Relaxed surfaces of MnRu3 (P63/mmc)

Miller indices refer to the conventional cell with roughly a = 5.4 Å, c = 4.3 Å. A slab's termination, or an adsorbate's site, needn't be the most stable one. Unless it was free, the lattice is the bulk crystal's, which may come from another functional.

A (10-11) slab (8 Mn and 24 Ru atoms, net moment 10.8 μB), relaxed in r2SCAN:
32
Lattice="5.3826 0 0 2.6913 6.3391 0 0 0 26.5295" pbc="T T F"
Mn 5.383 5.923 7.274
Ru 2.691 5.963 7.385
Ru 1.336 1.617 8.316
Ru 4.046 1.617 8.316
Ru 4.012 4.203 8.774
Ru 6.753 4.203 8.774
Ru 5.383 6.267 9.808
Mn 2.691 6.253 9.874
Mn 2.691 2.514 10.414
Ru 5.383 2.501 10.385
Ru 4.035 4.517 11.402
Ru 6.731 4.517 11.402
Ru 1.346 0.787 11.952
Ru 4.037 0.787 11.952
Ru 2.691 2.827 13.013
Mn 5.383 2.813 13.008
Mn 2.691 5.404 13.521
Ru 5.383 5.391 13.517
Ru 1.346 1.091 14.577
Ru 4.037 1.091 14.577
Ru 4.039 3.7 15.127
Ru 6.726 3.7 15.127
Ru 2.691 5.716 16.145
Mn 5.383 5.703 16.115
Ru 2.691 1.95 16.722
Mn 5.383 1.964 16.656
Ru 4.062 4.014 17.756
Ru 6.703 4.014 17.756
Ru 1.336 0.262 18.214
Ru 4.046 0.262 18.214
Ru 5.383 2.254 19.145
Mn 2.691 2.294 19.255

A (30-31) slab (16 Mn and 48 Ru atoms, net moment 19.2 μB), relaxed in r2SCAN:
64
Lattice="5.3826 0 0 2.6913 13.7048 0 0 0 25.3789" pbc="T T F"
Mn 2.691 0.373 7.209
Ru 5.383 0.533 7.329
Ru 1.315 2.726 7.295
Ru 4.067 2.726 7.295
Mn 2.691 11.637 7.929
Ru 4.019 9.314 8.038
Ru 6.746 9.314 8.038
Ru 5.383 11.512 8.011
Ru 5.383 4.525 8.631
Mn 2.691 4.56 8.635
Ru 4.059 6.787 8.704
Ru 6.706 6.787 8.704
Ru 2.691 1.987 9.346
Mn 5.383 1.959 9.425
Ru 4.034 13.366 9.412
Ru 6.731 13.366 9.412
Ru 5.383 8.546 10.139
Ru 4.026 10.806 10.136
Ru 6.739 10.806 10.136
Mn 2.691 8.569 10.192
Ru 1.327 3.733 10.832
Ru 4.055 3.733 10.832
Ru 2.691 6.034 10.818
Mn 5.383 6.028 10.871
Ru 1.346 1.182 11.587
Ru 4.036 1.182 11.587
Mn 2.691 12.593 11.6
Ru 5.383 12.594 11.602
Ru 4.034 7.769 12.342
Ru 6.731 7.769 12.342
Mn 5.383 10.052 12.341
Ru 2.691 10.05 12.353
Ru 2.691 2.938 13.025
Mn 5.383 2.936 13.038
Ru 1.348 5.219 13.037
Ru 4.034 5.219 13.037
Mn 2.691 0.395 13.779
Ru 5.383 0.394 13.777
Ru 4.036 11.806 13.792
Ru 6.729 11.806 13.792
Mn 5.383 6.96 14.508
Ru 4.055 9.255 14.547
Ru 6.71 9.255 14.547
Ru 2.691 6.954 14.561
Ru 1.356 2.181 15.243
Ru 4.026 2.181 15.243
Mn 2.691 4.419 15.187
Ru 5.383 4.442 15.24
Ru 2.691 11.001 16.033
Mn 5.383 11.029 15.954
Ru 4.04 13.326 15.967
Ru 6.726 13.326 15.967
Ru 1.324 6.201 16.675
Ru 4.059 6.201 16.675
Mn 2.691 8.428 16.744
Ru 5.383 8.463 16.748
Ru 1.363 3.674 17.341
Ru 4.019 3.674 17.341
Mn 2.691 1.351 17.45
Ru 5.383 1.476 17.368
Ru 5.383 12.455 18.049
Ru 4.067 10.262 18.084
Ru 6.698 10.262 18.084
Mn 2.691 12.615 18.17

A (21-30) slab (12 Mn and 36 Ru atoms, net moment 12.8 μB), relaxed in r2SCAN:
48
Lattice="4.2959 0 0 0 14.2411 0 0 0 24.4212" pbc="T T F"
Ru 3.222 10.679 7.349
Ru 3.222 3.609 7.368
Mn 1.074 2.005 7.557
Ru 1.074 9.148 7.594
Mn 3.222 13.26 8.09
Ru 3.222 6.018 8.172
Ru 1.074 4.6 8.419
Ru 1.074 11.687 8.392
Ru 3.222 8.617 8.946
Ru 3.222 1.532 8.951
Ru 1.074 14.23 9.25
Mn 1.074 7.121 9.291
Mn 3.222 4.076 9.913
Ru 3.222 11.194 9.862
Ru 1.074 9.666 10.122
Ru 1.074 2.583 10.168
Ru 3.222 6.611 10.724
Ru 3.222 13.702 10.765
Ru 1.074 5.091 11.045
Mn 1.074 12.19 11.045
Ru 3.222 2.028 11.604
Mn 3.222 9.174 11.607
Ru 1.074 0.507 11.875
Ru 1.074 7.639 11.923
Ru 3.222 4.567 12.499
Ru 3.222 11.7 12.546
Mn 1.074 3.032 12.814
Ru 1.074 10.179 12.817
Mn 3.222 0.016 13.376
Ru 3.222 7.116 13.376
Ru 1.074 5.596 13.698
Ru 1.074 12.746 13.656
Ru 3.222 2.541 14.299
Ru 3.222 9.623 14.253
Mn 1.074 8.131 14.508
Ru 1.074 1.012 14.559
Mn 3.222 5.086 15.13
Ru 3.222 12.218 15.171
Ru 1.074 3.59 15.475
Ru 1.074 10.674 15.47
Ru 3.222 0.519 16.029
Ru 3.222 7.607 16.002
Ru 1.074 6.189 16.249
Mn 1.074 13.187 16.331
Ru 3.222 3.058 16.827
Mn 3.222 10.202 16.864
Ru 1.074 1.528 17.072
Ru 1.074 8.598 17.053

A (11-21) slab (10 Mn and 30 Ru atoms, net moment 12.5 μB), relaxed in r2SCAN:
40
Lattice="6.8867 0 0 0.5762 6.8626 0 0 0 24.6965" pbc="T T F"
Mn 5.406 0.789 7.31
Ru 0.944 1.994 7.328
Ru 2.233 4.2 7.352
Ru 4.668 5.26 7.356
Ru 5.751 3.179 8.329
Ru 7.135 5.41 8.296
Mn 2.602 6.657 8.331
Ru 3.318 2.086 8.353
Ru 6.813 0.939 9.491
Ru 3.606 4.419 9.521
Ru 4.945 6.669 9.49
Mn 1.235 3.256 9.566
Ru 2.335 1.072 10.617
Mn 4.702 2.204 10.618
Ru 6.032 4.494 10.612
Ru 1.531 5.627 10.64
Ru 5.726 0.003 11.785
Ru 7.075 2.29 11.781
Ru 2.586 3.433 11.798
Mn 3.942 5.716 11.803
Ru 1.246 0.091 12.898
Ru 3.644 1.234 12.915
Ru 4.993 3.521 12.911
Mn 0.466 4.67 12.894
Mn 6.017 1.32 14.079
Ru 1.497 2.452 14.079
Ru 2.877 4.76 14.057
Ru 5.263 5.892 14.084
Mn 2.597 0.268 15.131
Ru 3.906 2.585 15.205
Ru 6.35 3.718 15.206
Ru 0.802 5.968 15.176
Ru 0.515 1.438 16.344
Ru 4.968 0.345 16.368
Mn 1.806 3.729 16.365
Ru 4.16 4.976 16.4
Ru 6.627 5.126 17.34
Ru 2.175 6.187 17.345
Ru 2.888 1.53 17.369
Mn 5.313 2.735 17.386
